Relaxed structures from a DFT study of these cases:
- a 2-atom Sn cluster on α-cristobalite SiO2(101) with 4.9 single silanols per nm²
- a single Sn adatom on α-cristobalite SiO2(101) with 4.9 single silanols per nm²
- a 3-atom Sn cluster on α-cristobalite SiO2(101) with 4.9 single silanols per nm²
- a 4-atom Sn cluster on α-cristobalite SiO2(101) with 4.9 single silanols per nm²
- a 5-atom Sn cluster on α-cristobalite SiO2(101) with 4.9 single silanols per nm²
- a 6-atom Sn cluster on α-cristobalite SiO2(101) with 4.9 single silanols per nm²

They can include metastable forms and reference structures, such as a clean host or a free molecule. Learned potentials proposed many of the starting structures, and made any amorphous part.

A slab (H16O64Si32Sn6), relaxed in r2SCAN+rVV10 with the first 40 atoms held:
118
Lattice="12.8567 0 0 -2.0524 12.6918 0 0 0 26.8" pbc="T T F"
H 7.08 2.814 2
H 3.353 5.987 2
H -0.375 9.16 2
H 8.755 12.333 2
H 1.73 0.184 2.474
H 10.859 3.357 2.474
H 7.132 6.53 2.474
H 3.405 9.703 2.474
O 5.86 1.102 3.332
O 2.133 4.275 3.332
O 11.262 7.448 3.332
O 7.535 10.621 3.332
Si 6.589 2.542 3.355
Si 2.862 5.715 3.355
Si -0.866 8.888 3.355
Si 8.264 12.061 3.355
Si 2.254 0.294 3.843
O 9.267 0.518 3.774
Si 11.383 3.467 3.843
O 5.539 3.691 3.774
Si 7.656 6.64 3.843
O 1.812 6.864 3.774
Si 3.929 9.813 3.843
O 10.941 10.037 3.774
O 0 2.816 3.898
O 9.129 5.989 3.898
O 5.402 9.162 3.898
O 1.675 12.335 3.898
Si 5.232 0.017 4.345
O 2.383 1.84 4.29
Si 1.505 3.19 4.345
O 11.512 5.013 4.29
Si 10.634 6.363 4.345
O 7.785 8.186 4.29
Si 6.907 9.536 4.345
O 4.058 11.359 4.29
O 7.806 2.578 4.414
O 4.078 5.75 4.414
O 0.351 8.923 4.414
O 9.48 12.096 4.414
Si 9.101 1.719 4.849
O 10.409 2.668 4.868
Si 5.38 4.894 4.853
O 6.681 5.849 4.864
Si 1.65 8.065 4.855
O 2.954 9.019 4.864
Si 10.779 11.239 4.853
O -0.774 12.192 4.866
O 5.244 0.655 5.826
O 1.535 3.806 5.836
O 10.67 6.998 5.825
O 6.946 10.172 5.826
O 8.861 1.146 6.341
O 5.203 4.333 6.357
O 1.45 7.499 6.355
O 10.573 10.676 6.354
O 9.26 5.282 7.226
O 5.481 8.492 7.213
Si 4.591 0.404 7.278
O 0.094 2.143 7.27
Si 0.895 3.555 7.294
Si 10.013 6.717 7.266
Si 6.273 9.903 7.262
O 1.761 11.673 7.255
O 3.578 1.606 7.635
O -0.123 4.766 7.626
O 8.966 7.901 7.603
O 5.253 11.105 7.601
Si 9.377 1.313 7.863
Si 5.688 4.539 7.89
Si 1.938 7.696 7.888
Si 11.056 10.852 7.889
O 10.846 0.665 8.012
O 7.161 3.924 8.122
O 3.413 7.08 8.1
O -0.324 10.245 8.096
O 9.516 2.865 8.287
O 5.807 6.103 8.285
O 2.055 9.258 8.285
O -1.705 12.406 8.328
O 5.771 0.412 8.384
Si 12.366 1.097 8.357
O 2.049 3.561 8.422
Si 8.713 4.265 8.373
O 11.168 6.749 8.396
Si 4.952 7.469 8.361
O 7.427 9.895 8.399
Si 1.214 10.634 8.38
Si 8.75 9.03 8.743
Si 5.019 12.222 8.749
O 8.355 0.519 8.84
Si 3.396 2.733 8.796
O 4.637 3.767 8.834
Si -0.363 5.895 8.764
O 0.9 6.902 8.842
O 10.018 10.031 8.823
O 12.521 1.86 9.786
O 8.943 4.968 9.828
O 5.135 8.194 9.813
O 1.355 11.32 9.849
H 9.841 4.905 10.182
O -0.711 5.189 10.188
H 5.991 8.077 10.243
O 8.453 8.302 10.172
H 2.245 11.384 10.217
O 4.692 11.496 10.168
H 2.917 1.177 10.323
O 3.296 2.059 10.259
H 8.758 7.393 10.274
H 4.961 10.574 10.264
H -0.259 4.363 10.394
H 12.253 1.372 10.579
Sn 7.93 12.409 11.693
Sn 10.547 11.219 12.125
Sn 7.521 9.87 12.933
Sn 11.646 1.35 13.468
Sn 8.768 0.218 14.263
Sn 9.188 11.442 14.672

A slab (H16O64Si32Sn6), relaxed in r2SCAN+rVV10 with the first 40 atoms held:
118
Lattice="12.8567 0 0 -2.0524 12.6918 0 0 0 26.8" pbc="T T F"
H 7.08 2.814 2
H 3.353 5.987 2
H -0.375 9.16 2
H 8.755 12.333 2
H 1.73 0.184 2.474
H 10.859 3.357 2.474
H 7.132 6.53 2.474
H 3.405 9.703 2.474
O 5.86 1.102 3.332
O 2.133 4.275 3.332
O 11.262 7.448 3.332
O 7.535 10.621 3.332
Si 6.589 2.542 3.355
Si 2.862 5.715 3.355
Si -0.866 8.888 3.355
Si 8.264 12.061 3.355
Si 2.254 0.294 3.843
O 9.267 0.518 3.774
Si 11.383 3.467 3.843
O 5.539 3.691 3.774
Si 7.656 6.64 3.843
O 1.812 6.864 3.774
Si 3.929 9.813 3.843
O 10.941 10.037 3.774
O 0 2.816 3.898
O 9.129 5.989 3.898
O 5.402 9.162 3.898
O 1.675 12.335 3.898
Si 5.232 0.017 4.345
O 2.383 1.84 4.29
Si 1.505 3.19 4.345
O 11.512 5.013 4.29
Si 10.634 6.363 4.345
O 7.785 8.186 4.29
Si 6.907 9.536 4.345
O 4.058 11.359 4.29
O 7.806 2.578 4.414
O 4.078 5.75 4.414
O 0.351 8.923 4.414
O 9.48 12.096 4.414
Si 9.105 1.72 4.852
O 10.408 2.674 4.867
Si 5.374 4.892 4.852
O 6.682 5.842 4.867
Si 1.652 8.066 4.851
O 2.954 9.023 4.864
Si 10.779 11.237 4.854
O -0.775 12.193 4.864
O 5.262 0.654 5.827
O 1.509 3.828 5.827
O 10.662 6.979 5.837
O 6.949 10.177 5.823
O 5.138 4.327 6.346
O 1.474 7.495 6.35
O 8.906 1.152 6.352
O 10.583 10.661 6.351
O 5.54 8.453 7.211
O 1.731 11.682 7.219
Si 4.589 0.394 7.266
O 0.079 2.167 7.269
Si 0.862 3.588 7.284
O 9.221 5.322 7.28
Si 10.022 6.733 7.295
Si 6.286 9.889 7.258
O 3.587 1.605 7.619
O -0.151 4.79 7.646
O 9.004 7.944 7.627
O 5.23 11.066 7.591
Si 9.38 1.327 7.889
Si 5.654 4.495 7.871
Si 1.968 7.713 7.878
Si 11.07 10.863 7.883
O 7.122 3.843 8.014
O 10.857 0.726 8.117
O 3.44 7.096 8.11
O -0.315 10.243 8.109
O 9.476 2.882 8.326
O 5.802 6.05 8.291
O 2.092 9.282 8.25
O -1.667 12.429 8.261
O 5.748 0.367 8.398
Si 12.401 1.109 8.378
O 2.042 3.598 8.387
Si 8.641 4.269 8.362
O 11.179 6.747 8.422
Si 4.99 7.443 8.363
O 7.437 9.928 8.394
Si 1.226 10.639 8.358
Si 5.017 12.191 8.735
O 8.339 0.499 8.813
Si 3.348 2.729 8.764
O 4.629 3.715 8.847
Si -0.328 5.927 8.798
O 0.917 6.955 8.832
Si 8.764 9.075 8.763
O 10.026 10.083 8.842
O 8.804 5.019 9.797
O 5.206 8.17 9.811
O 1.425 11.33 9.822
O 12.555 1.767 9.862
H 0.598 1.871 10.203
O 2.988 2.019 10.182
H 6.098 8.105 10.181
O 8.415 8.372 10.189
H 4.981 10.519 10.219
H 2.303 11.241 10.212
O 4.73 11.451 10.163
O -0.421 5.276 10.274
H 3.372 1.154 10.359
H 11.949 4.454 10.377
H 8.862 7.544 10.394
H 8.684 4.486 10.598
Sn 7.096 2.176 11.829
Sn 10.021 1.954 11.943
Sn 6.818 12.172 12.741
Sn 8.881 4.108 13.587
Sn 7.901 1.526 14.532
Sn 10.767 1.768 14.715

A slab (H16O64Si32Sn6), relaxed in PBEsol with the first 40 atoms held:
118
Lattice="12.8567 0 0 -2.0524 12.6918 0 0 0 26.8" pbc="T T F"
H 7.08 2.814 2
H 3.353 5.987 2
H -0.375 9.16 2
H 8.755 12.333 2
H 1.73 0.184 2.474
H 10.859 3.357 2.474
H 7.132 6.53 2.474
H 3.405 9.703 2.474
O 5.86 1.102 3.332
O 2.133 4.275 3.332
O 11.262 7.448 3.332
O 7.535 10.621 3.332
Si 6.589 2.542 3.355
Si 2.862 5.715 3.355
Si -0.866 8.888 3.355
Si 8.264 12.061 3.355
Si 2.254 0.294 3.843
O 9.267 0.518 3.774
Si 11.383 3.467 3.843
O 5.539 3.691 3.774
Si 7.656 6.64 3.843
O 1.812 6.864 3.774
Si 3.929 9.813 3.843
O 10.941 10.037 3.774
O 0 2.816 3.898
O 9.129 5.989 3.898
O 5.402 9.162 3.898
O 1.675 12.335 3.898
Si 5.232 0.017 4.345
O 2.383 1.84 4.29
Si 1.505 3.19 4.345
O 11.512 5.013 4.29
Si 10.634 6.363 4.345
O 7.785 8.186 4.29
Si 6.907 9.536 4.345
O 4.058 11.359 4.29
O 7.806 2.578 4.414
O 4.078 5.75 4.414
O 0.351 8.923 4.414
O 9.48 12.096 4.414
Si 9.105 1.722 4.862
O 10.418 2.67 4.881
Si 5.381 4.892 4.866
O 6.687 5.851 4.879
Si 1.649 8.063 4.871
O 2.96 9.016 4.881
Si 10.78 11.24 4.863
O -0.765 12.19 4.883
O 5.265 0.621 5.847
O 10.701 7.014 5.822
O 1.551 3.79 5.851
O 6.924 10.137 5.858
O 8.869 1.188 6.376
O 5.206 4.325 6.376
O 1.42 7.518 6.386
O 10.548 10.696 6.376
O 9.276 5.246 7.165
Si 10.027 6.684 7.247
Si 4.635 0.366 7.314
O 0.163 2.085 7.315
Si 0.939 3.514 7.324
O 5.431 8.489 7.287
Si 6.263 9.882 7.316
O 1.805 11.626 7.322
O 3.604 1.569 7.646
O -0.117 4.706 7.649
O 8.949 7.85 7.579
O 5.296 11.121 7.695
Si 9.412 1.355 7.899
Si 5.688 4.532 7.919
Si 1.901 7.666 7.936
Si 11.045 10.832 7.917
O 10.877 0.684 8.021
O 3.369 7.016 8.116
O -0.334 10.197 8.078
O 7.179 3.937 8.156
O 5.789 6.097 8.325
O 5.802 0.398 8.437
Si 12.393 1.084 8.43
O 9.557 2.907 8.363
Si 8.73 4.3 8.38
O 11.165 6.717 8.399
Si 4.895 7.447 8.426
O 2.016 9.215 8.411
Si 1.192 10.612 8.433
O -1.712 12.363 8.441
O 2.094 3.552 8.458
O 7.422 9.808 8.465
Si 8.768 8.957 8.748
Si 3.425 2.681 8.829
Si -0.384 5.831 8.789
O 10.025 9.968 8.848
Si 5.086 12.261 8.844
O 8.411 0.571 8.899
O 4.671 3.722 8.875
O 0.874 6.849 8.899
O 8.98 5.121 9.792
O 12.51 1.872 9.855
O 4.971 8.107 9.911
O 1.355 11.394 9.866
H 9.906 5.058 10.122
H 8.667 7.141 10.087
O -0.79 5.102 10.2
O 8.565 8.124 10.171
H 5.839 8.412 10.225
H 3.294 0.989 10.271
O 3.266 1.964 10.273
H -0.462 4.187 10.31
O 4.959 11.634 10.339
H 4.119 11.193 10.546
H 0.879 11.007 10.639
H 12.372 1.335 10.669
Sn 8.336 11.65 11.818
Sn -0.84 8.892 12.003
Sn 9.198 9.006 12.498
Sn -1.747 11.568 12.917
Sn 11.39 0.979 13.451
Sn 0.751 10.513 13.619

A slab (H16O64Si32Sn6), relaxed in rev-vdW-DF2 with the first 40 atoms held:
118
Lattice="12.8567 0 0 -2.0524 12.6918 0 0 0 26.8" pbc="T T F"
H 7.08 2.814 2
H 3.353 5.987 2
H -0.375 9.16 2
H 8.755 12.333 2
H 1.73 0.184 2.474
H 10.859 3.357 2.474
H 7.132 6.53 2.474
H 3.405 9.703 2.474
O 5.86 1.102 3.332
O 2.133 4.275 3.332
O 11.262 7.448 3.332
O 7.535 10.621 3.332
Si 6.589 2.542 3.355
Si 2.862 5.715 3.355
Si -0.866 8.888 3.355
Si 8.264 12.061 3.355
Si 2.254 0.294 3.843
O 9.267 0.518 3.774
Si 11.383 3.467 3.843
O 5.539 3.691 3.774
Si 7.656 6.64 3.843
O 1.812 6.864 3.774
Si 3.929 9.813 3.843
O 10.941 10.037 3.774
O 0 2.816 3.898
O 9.129 5.989 3.898
O 5.402 9.162 3.898
O 1.675 12.335 3.898
Si 5.232 0.017 4.345
O 2.383 1.84 4.29
Si 1.505 3.19 4.345
O 11.512 5.013 4.29
Si 10.634 6.363 4.345
O 7.785 8.186 4.29
Si 6.907 9.536 4.345
O 4.058 11.359 4.29
O 7.806 2.578 4.414
O 4.078 5.75 4.414
O 0.351 8.923 4.414
O 9.48 12.096 4.414
Si 9.103 1.718 4.868
O 10.419 2.67 4.892
Si 5.38 4.888 4.872
O 6.689 5.85 4.889
Si 1.648 8.06 4.875
O 2.961 9.017 4.892
Si 10.779 11.236 4.868
O -0.764 12.19 4.894
O 5.263 0.643 5.844
O 1.549 3.81 5.848
O 10.698 7.016 5.827
O 6.923 10.155 5.855
O 8.862 1.155 6.373
O 5.193 4.304 6.376
O 1.411 7.49 6.381
O 10.54 10.666 6.373
O 9.289 5.239 7.184
Si 4.635 0.377 7.314
O 0.178 2.08 7.299
Si 0.933 3.526 7.321
Si 10.029 6.688 7.258
O 5.464 8.476 7.291
Si 6.265 9.892 7.316
O 1.825 11.622 7.303
O 8.939 7.849 7.594
O 3.585 1.563 7.668
O -0.138 4.705 7.66
O 5.27 11.111 7.699
Si 9.436 1.313 7.889
Si 5.708 4.5 7.913
Si 1.931 7.637 7.922
Si 11.073 10.8 7.905
O 10.904 0.63 7.986
O -0.304 10.148 8.038
O 7.195 3.873 8.115
O 3.4 6.97 8.07
O 9.599 2.871 8.338
O 5.84 6.071 8.311
O 5.809 0.418 8.439
Si 12.421 1.051 8.401
Si 8.744 4.252 8.372
O 11.17 6.73 8.415
Si 4.923 7.412 8.41
O 2.073 9.195 8.375
Si 1.223 10.581 8.4
O -1.657 12.341 8.408
O 2.093 3.576 8.456
O 7.441 9.85 8.454
Si 3.414 2.692 8.843
Si -0.377 5.84 8.803
Si 8.769 8.972 8.755
O 8.433 0.54 8.903
O 4.683 3.713 8.887
O 0.9 6.842 8.902
O 10.053 9.956 8.861
Si 5.08 12.258 8.851
O 12.524 1.83 9.836
O 8.948 5.038 9.811
O 1.369 11.354 9.844
O 4.958 8.059 9.908
H 8.629 7.179 10.126
H 9.852 4.971 10.185
O -0.767 5.128 10.231
O 8.535 8.157 10.189
H 3.25 1.026 10.331
O 3.235 1.999 10.302
H 5.815 8.335 10.274
O 4.94 11.63 10.348
H -0.386 4.244 10.391
H 12.378 1.295 10.647
H 0.897 10.961 10.614
H 4.095 11.199 10.561
Sn 8.31 11.693 11.837
Sn -0.84 8.861 11.99
Sn 9.174 9.021 12.568
Sn -1.716 11.598 12.9
Sn 11.416 1.047 13.459
Sn 0.806 10.498 13.59

A slab (H16O64Si32Sn6), relaxed in PBEsol with the first 40 atoms held:
118
Lattice="12.8567 0 0 -2.0524 12.6918 0 0 0 26.8" pbc="T T F"
H 7.08 2.814 2
H 3.353 5.987 2
H -0.375 9.16 2
H 8.755 12.333 2
H 1.73 0.184 2.474
H 10.859 3.357 2.474
H 7.132 6.53 2.474
H 3.405 9.703 2.474
O 5.86 1.102 3.332
O 2.133 4.275 3.332
O 11.262 7.448 3.332
O 7.535 10.621 3.332
Si 6.589 2.542 3.355
Si 2.862 5.715 3.355
Si -0.866 8.888 3.355
Si 8.264 12.061 3.355
Si 2.254 0.294 3.843
O 9.267 0.518 3.774
Si 11.383 3.467 3.843
O 5.539 3.691 3.774
Si 7.656 6.64 3.843
O 1.812 6.864 3.774
Si 3.929 9.813 3.843
O 10.941 10.037 3.774
O 0 2.816 3.898
O 9.129 5.989 3.898
O 5.402 9.162 3.898
O 1.675 12.335 3.898
Si 5.232 0.017 4.345
O 2.383 1.84 4.29
Si 1.505 3.19 4.345
O 11.512 5.013 4.29
Si 10.634 6.363 4.345
O 7.785 8.186 4.29
Si 6.907 9.536 4.345
O 4.058 11.359 4.29
O 7.806 2.578 4.414
O 4.078 5.75 4.414
O 0.351 8.923 4.414
O 9.48 12.096 4.414
Si 9.101 1.718 4.864
O 10.416 2.667 4.884
Si 5.383 4.893 4.867
O 6.688 5.852 4.878
Si 1.652 8.064 4.87
O 2.959 9.02 4.88
Si 10.782 11.239 4.871
O -0.767 12.193 4.881
O 5.249 0.65 5.836
O 10.667 7.007 5.829
O 6.953 10.175 5.831
O 1.537 3.787 5.853
O 8.836 1.165 6.367
O 5.216 4.348 6.387
O 1.457 7.508 6.387
O 10.586 10.706 6.396
O 9.259 5.281 7.239
O 5.444 8.51 7.217
Si 4.578 0.413 7.288
O 0.075 2.15 7.333
Si 0.896 3.556 7.321
Si 10.003 6.727 7.273
Si 6.258 9.915 7.264
O 1.72 11.69 7.269
O 3.577 1.638 7.629
O -0.122 4.785 7.621
O 8.944 7.91 7.606
O 5.241 11.133 7.58
Si 9.34 1.329 7.903
Si 5.678 4.571 7.934
Si 1.916 7.716 7.938
O 10.809 0.667 8.045
Si 11.026 10.881 7.956
O 7.154 3.967 8.215
O 3.395 7.111 8.198
O -0.348 10.289 8.211
O 5.795 6.141 8.332
O 2.028 9.282 8.338
O 5.746 0.418 8.418
Si 12.316 1.127 8.433
O 9.495 2.878 8.352
Si 8.718 4.301 8.432
O 11.163 6.785 8.405
Si 4.943 7.514 8.411
O 7.403 9.913 8.418
Si 1.204 10.675 8.44
O -1.748 12.431 8.435
O 2.043 3.578 8.465
Si 3.394 2.735 8.826
Si -0.384 5.896 8.777
Si 8.718 9.024 8.768
Si 4.996 12.213 8.77
O 8.325 0.526 8.894
O 4.623 3.794 8.879
O 0.88 6.909 8.899
O 9.988 10.029 8.877
O 5.185 8.272 9.849
O 12.414 1.917 9.861
O 9.006 5.039 9.868
O 1.432 11.386 9.897
H 9.952 5.025 10.143
O -0.792 5.147 10.178
H 6.102 8.202 10.189
O 8.365 8.271 10.182
H 4.897 10.484 10.2
H 2.361 11.391 10.209
O 4.646 11.431 10.165
H 3.121 1.055 10.283
O 3.28 2.018 10.275
H -0.445 4.24 10.295
H 8.649 7.336 10.252
H 12.098 1.429 10.654
Sn 7.896 12.599 11.953
Sn 10.569 11.481 12.259
Sn 7.705 9.994 13.131
Sn 11.617 1.574 13.675
Sn 8.794 0.232 14.567
Sn 9.318 11.645 14.856

A slab (H16O64Si32Sn6), relaxed in rev-vdW-DF2 with the first 40 atoms held:
118
Lattice="12.8567 0 0 -2.0524 12.6918 0 0 0 26.8" pbc="T T F"
H 7.08 2.814 2
H 3.353 5.987 2
H -0.375 9.16 2
H 8.755 12.333 2
H 1.73 0.184 2.474
H 10.859 3.357 2.474
H 7.132 6.53 2.474
H 3.405 9.703 2.474
O 5.86 1.102 3.332
O 2.133 4.275 3.332
O 11.262 7.448 3.332
O 7.535 10.621 3.332
Si 6.589 2.542 3.355
Si 2.862 5.715 3.355
Si -0.866 8.888 3.355
Si 8.264 12.061 3.355
Si 2.254 0.294 3.843
O 9.267 0.518 3.774
Si 11.383 3.467 3.843
O 5.539 3.691 3.774
Si 7.656 6.64 3.843
O 1.812 6.864 3.774
Si 3.929 9.813 3.843
O 10.941 10.037 3.774
O 0 2.816 3.898
O 9.129 5.989 3.898
O 5.402 9.162 3.898
O 1.675 12.335 3.898
Si 5.232 0.017 4.345
O 2.383 1.84 4.29
Si 1.505 3.19 4.345
O 11.512 5.013 4.29
Si 10.634 6.363 4.345
O 7.785 8.186 4.29
Si 6.907 9.536 4.345
O 4.058 11.359 4.29
O 7.806 2.578 4.414
O 4.078 5.75 4.414
O 0.351 8.923 4.414
O 9.48 12.096 4.414
Si 9.102 1.715 4.869
O 10.417 2.669 4.893
Si 5.381 4.89 4.872
O 6.69 5.85 4.889
Si 1.65 8.061 4.874
O 2.962 9.02 4.89
Si 10.779 11.235 4.873
O -0.766 12.193 4.892
O 5.243 0.661 5.837
O 1.538 3.808 5.849
O 10.673 7.005 5.835
O 6.949 10.179 5.836
O 8.847 1.138 6.369
O 5.194 4.325 6.385
O 1.439 7.488 6.382
O 10.563 10.667 6.383
O 9.268 5.266 7.248
O 5.483 8.479 7.233
Si 4.586 0.406 7.297
O 0.096 2.127 7.298
Si 0.891 3.553 7.314
Si 10.009 6.718 7.281
Si 6.269 9.906 7.278
O 1.766 11.659 7.282
O -0.148 4.763 7.638
O 8.941 7.899 7.612
O 5.229 11.106 7.612
O 3.553 1.606 7.654
Si 9.381 1.293 7.899
Si 5.695 4.524 7.926
Si 1.943 7.675 7.924
Si 11.06 10.832 7.929
O 10.852 0.62 8.032
O 3.422 7.036 8.126
O -0.316 10.203 8.128
O 7.17 3.886 8.154
O 9.547 2.85 8.339
O 5.842 6.094 8.334
O 2.087 9.242 8.333
O 5.769 0.44 8.416
Si 12.37 1.08 8.4
Si 8.725 4.251 8.414
O 11.164 6.775 8.427
Si 4.961 7.457 8.399
O 7.422 9.919 8.432
Si 1.224 10.617 8.423
O -1.678 12.39 8.386
O 2.04 3.581 8.463
Si 3.385 2.727 8.837
Si -0.377 5.887 8.798
Si 8.735 9.019 8.78
Si 5.004 12.216 8.786
O 8.361 0.5 8.897
O 4.64 3.759 8.887
O 0.905 6.884 8.897
O 10.022 10.011 8.882
O 12.498 1.855 9.838
O 8.947 4.973 9.876
O 5.132 8.197 9.859
O 1.358 11.31 9.903
H 9.862 4.925 10.222
O -0.756 5.163 10.221
O 8.404 8.269 10.204
O 4.645 11.468 10.2
O 3.274 2.041 10.306
H 8.688 7.338 10.282
H 6.006 8.088 10.281
H 4.902 10.53 10.276
H 2.262 11.37 10.266
H 2.917 1.139 10.354
H -0.333 4.303 10.401
H 12.217 1.354 10.636
Sn 7.966 12.436 11.823
Sn 10.623 11.249 12.262
Sn 7.592 9.868 13.094
Sn 11.688 1.431 13.592
Sn 8.781 0.245 14.413
Sn 9.255 11.504 14.835
